Relaxed surfaces of Ba2BiInS5 (Pnma)

Miller indices refer to the conventional cell with roughly a = 12.3 Å, b = 9.0 Å, c = 9.0 Å. A slab's termination, or an adsorbate's site, needn't be the most stable one. Unless it was free, the lattice is the bulk crystal's, which may come from another functional.

A (011) slab (16 Ba, 8 Bi, 8 In and 40 S atoms), relaxed in r2SCAN+rVV10:
72
Lattice="12.3359 0 0 0 12.7878 0 0 0 26.9929" pbc="T T F"
S 8.809 5.453 8.042
S 9.695 11.847 8.042
Ba 10.126 2.309 8.123
Ba 8.377 8.703 8.123
S 6.889 2.127 8.279
S 11.615 8.521 8.279
Bi 6.439 4.762 8.501
Bi 12.064 11.156 8.501
S 12.123 4.889 8.554
S 6.381 11.283 8.554
S 0.712 1.03 9.417
S 5.456 7.424 9.417
In 1.266 3.405 9.646
S 3.645 3.703 9.643
In 4.902 9.799 9.646
S 2.523 10.097 9.643
Ba 3.998 0.473 9.735
Ba 2.169 6.867 9.735
In 7.297 2.305 10.688
In 11.207 8.699 10.688
S 6.807 4.699 11.092
Ba 10.134 5.226 11.08
S 11.697 11.093 11.092
Ba 8.37 11.62 11.08
S 9.678 2 11.174
S 8.826 8.394 11.174
S 0.704 3.661 12.143
S 5.464 10.055 12.143
S 6.031 0.925 12.179
Bi 0.231 1.062 12.151
S 0.137 7.319 12.179
Bi 5.937 7.456 12.151
S 2.64 0.422 12.704
Ba 3.974 3.525 12.742
S 3.528 6.815 12.704
Ba 2.194 9.919 12.742
Ba 8.362 1.998 14.251
S 9.696 5.102 14.289
Ba 10.142 8.392 14.251
S 8.808 11.496 14.289
Bi 12.105 4.461 14.842
S 6.305 4.598 14.814
Bi 6.399 10.855 14.842
S 12.199 10.992 14.814
S 11.632 1.862 14.85
S 6.872 8.256 14.85
S 2.658 3.523 15.819
S 3.51 9.917 15.819
Ba 2.202 0.297 15.913
S 5.529 0.824 15.901
Ba 3.966 6.691 15.913
S 0.639 7.218 15.901
In 5.039 3.218 16.305
In 1.129 9.612 16.305
S 8.691 1.82 17.35
In 11.07 2.118 17.347
Ba 8.337 5.05 17.258
S 9.813 8.214 17.35
In 7.434 8.512 17.347
Ba 10.166 11.444 17.258
S 11.624 4.494 17.576
S 6.88 10.887 17.576
S 0.213 0.634 18.439
S 5.955 7.028 18.439
Bi 5.897 0.761 18.492
Bi 0.271 7.155 18.492
S 5.447 3.397 18.714
S 0.721 9.79 18.714
Ba 2.21 3.214 18.87
Ba 3.958 9.608 18.87
S 3.527 0.07 18.951
S 2.641 6.464 18.951

A (100) slab (8 Ba, 4 Bi, 4 In and 20 S atoms), relaxed in r2SCAN+rVV10:
36
Lattice="8.9184 0 0 0 9.1647 0 0 0 28.4235" pbc="T T F"
S 2.23 3.782 8.263
Bi 2.23 0.256 8.42
S 0.364 7.667 8.695
S 4.095 7.667 8.695
In 2.23 6.054 9.012
Ba 0.074 3.425 10.517
Ba 4.386 3.425 10.517
S 6.689 1.141 10.604
S 2.23 1.012 10.846
S 6.689 5.582 11.455
S 2.23 5.653 11.545
Ba 0.054 7.987 11.94
Ba 4.405 7.987 11.94
In 6.689 1.506 12.992
S 4.821 3.005 13.642
S 8.557 3.005 13.642
Bi 6.689 4.894 13.963
S 2.23 0.504 14.164
S 6.689 8.661 14.259
Bi 2.23 4.271 14.461
S 0.362 6.16 14.782
S 4.097 6.16 14.782
In 2.23 7.658 15.432
Ba 4.513 1.177 16.484
Ba 8.864 1.177 16.484
S 6.689 3.512 16.878
S 2.23 3.582 16.968
S 6.689 8.153 17.578
S 2.23 8.024 17.82
Ba 4.533 5.74 17.907
Ba 8.845 5.74 17.907
In 6.689 3.111 19.411
S 4.823 1.498 19.729
S 8.554 1.498 19.729
Bi 6.689 8.909 20.003
S 6.689 5.383 20.161

A (010) slab (16 Ba, 8 Bi, 8 In and 40 S atoms), relaxed in r2SCAN+rVV10:
72
Lattice="9.1647 0 0 0 12.3359 0 0 0 33.5086" pbc="T T F"
S 7.613 0.622 8.02
S 6.134 6.79 8.02
Ba 8.13 3.875 8.315
Ba 5.617 10.043 8.315
In 6.039 1.136 9.852
In 7.708 7.304 9.852
Bi 0.283 0.168 10.085
Bi 4.299 6.336 10.085
S 1.009 2.578 10.216
S 5.771 3.51 10.199
S 0.432 5.884 10.153
S 3.573 8.746 10.216
S 7.976 9.678 10.199
S 4.15 12.052 10.153
S 7.555 0.534 11.822
S 6.192 6.702 11.822
Ba 3.468 2.147 12.284
Ba 1.114 8.315 12.284
Ba 8.042 3.867 12.363
Ba 5.705 10.035 12.363
S 3.106 5.447 12.625
S 1.476 11.615 12.625
S 5.005 0.125 14.527
S 1.092 2.604 14.526
In 1.577 4.984 14.504
Bi 4.988 5.924 14.496
S 8.743 6.293 14.527
S 3.49 8.771 14.526
In 3.005 11.152 14.504
Bi 8.759 12.092 14.496
S 5.723 3.485 14.57
S 8.024 9.653 14.57
S 3.085 5.488 16.365
S 1.497 11.656 16.365
Ba 3.476 2.195 16.663
Ba 1.106 8.363 16.663
Ba 8.058 3.973 16.846
Ba 5.689 10.141 16.846
S 7.668 0.68 17.144
S 6.079 6.848 17.144
S 1.141 2.683 18.938
S 3.442 8.851 18.938
Bi 0.406 0.244 19.012
In 6.159 1.184 19.005
S 5.675 3.564 18.982
S 0.422 6.043 18.982
Bi 4.177 6.412 19.012
In 7.588 7.352 19.005
S 8.072 9.732 18.982
S 4.16 12.211 18.982
S 7.689 0.721 20.884
S 6.058 6.889 20.884
Ba 3.46 2.301 21.145
Ba 1.122 8.469 21.145
Ba 8.051 4.021 21.225
Ba 5.696 10.189 21.225
S 2.973 5.634 21.687
S 1.61 11.802 21.687
S 1.189 2.658 23.31
S 5.591 3.59 23.293
S 3.394 8.826 23.31
S 8.156 9.758 23.293
S 5.014 0.283 23.356
Bi 4.866 6 23.423
S 8.733 6.451 23.356
Bi 8.881 12.168 23.423
In 1.457 5.032 23.657
In 3.125 11.2 23.657
Ba 3.547 2.293 25.194
Ba 1.035 8.461 25.194
S 3.031 5.546 25.488
S 1.551 11.714 25.488

A (210) slab (24 Ba, 12 Bi, 12 In and 60 S atoms), relaxed in r2SCAN+rVV10:
108
Lattice="9.1647 0 0 0 21.687 0 0 0 29.6357" pbc="T T F"
S 5.984 3.695 7.881
S 7.763 14.538 7.881
S 3.717 6.774 8.189
Ba 5.714 9.408 8.189
S 0.865 17.617 8.189
Ba 8.033 20.252 8.189
S 0.53 1.506 8.364
S 4.053 12.349 8.364
Bi 4.192 1.889 8.638
Bi 0.39 12.733 8.638
S 7.976 7.296 8.878
S 5.772 18.139 8.878
In 7.641 2.448 9.154
Ba 1.16 5.008 9.171
In 6.106 13.292 9.154
Ba 3.422 15.851 9.171
S 1.495 10.062 9.467
S 3.087 20.905 9.467
S 6.102 0.572 9.864
S 7.645 11.415 9.864
In 2.993 8.205 9.973
In 1.589 19.049 9.973
Ba 5.703 5.69 10.508
Ba 8.044 16.534 10.508
S 3.452 3.175 10.664
S 1.13 14.018 10.664
Bi 8.798 8.759 10.819
Bi 4.949 19.603 10.819
S 4.978 8.975 11.146
S 8.769 19.818 11.146
S 8.146 3.638 11.265
S 5.601 14.481 11.265
Ba 1.127 1.044 11.566
S 1.532 6.994 11.562
Ba 3.455 11.888 11.566
S 3.05 17.837 11.562
Ba 5.769 2.14 12.953
Ba 7.978 12.984 12.953
S 7.605 7.107 13.062
S 6.142 17.95 13.062
S 0.989 10.375 13.183
S 3.593 21.218 13.183
S 4.106 5.059 13.434
S 0.476 15.902 13.434
Bi 0.331 5.306 13.727
Bi 4.251 16.149 13.727
S 8.042 0.015 13.913
S 5.705 10.859 13.913
Ba 3.425 8.334 14.055
Ba 1.157 19.177 14.055
S 1.539 2.686 14.486
In 6.093 5.826 14.505
S 3.043 13.529 14.486
In 7.654 16.669 14.505
In 3.071 0.873 15.131
S 7.626 4.013 15.15
In 1.511 11.717 15.131
S 6.121 14.857 15.15
Ba 8.008 9.208 15.581
Ba 5.739 20.052 15.581
S 1.123 6.684 15.723
S 3.46 17.527 15.723
Bi 8.833 1.393 15.909
Bi 4.914 12.236 15.909
S 5.058 1.64 16.201
S 8.689 12.483 16.201
S 5.572 7.167 16.452
S 8.175 18.011 16.452
S 3.023 10.435 16.574
S 1.559 21.279 16.574
Ba 3.396 4.559 16.682
Ba 1.186 15.402 16.682
Ba 8.038 5.654 18.069
S 6.115 10.548 18.074
Ba 5.709 16.498 18.069
S 7.632 21.392 18.074
S 1.019 3.061 18.371
S 3.563 13.905 18.371
S 0.395 8.567 18.49
S 4.187 19.411 18.49
Bi 4.215 8.783 18.816
Bi 0.367 19.627 18.816
S 5.712 3.524 18.972
S 8.035 14.368 18.972
Ba 3.462 1.009 19.128
Ba 1.12 11.852 19.128
In 7.575 9.337 19.663
In 6.172 20.18 19.663
S 3.062 6.127 19.772
S 1.52 16.971 19.772
S 6.078 7.48 20.169
S 7.67 18.324 20.169
Ba 8.005 1.691 20.464
In 1.523 4.251 20.482
Ba 5.742 12.535 20.464
In 3.059 15.094 20.482
S 3.393 10.247 20.758
S 1.189 21.09 20.758
Bi 4.973 4.809 20.997
Bi 8.774 15.653 20.997
S 8.635 5.193 21.272
S 5.112 16.036 21.272
Ba 1.131 8.134 21.447
S 8.299 10.769 21.447
Ba 3.451 18.977 21.447
S 5.448 21.612 21.447
S 3.181 3.004 21.755
S 1.401 13.848 21.755
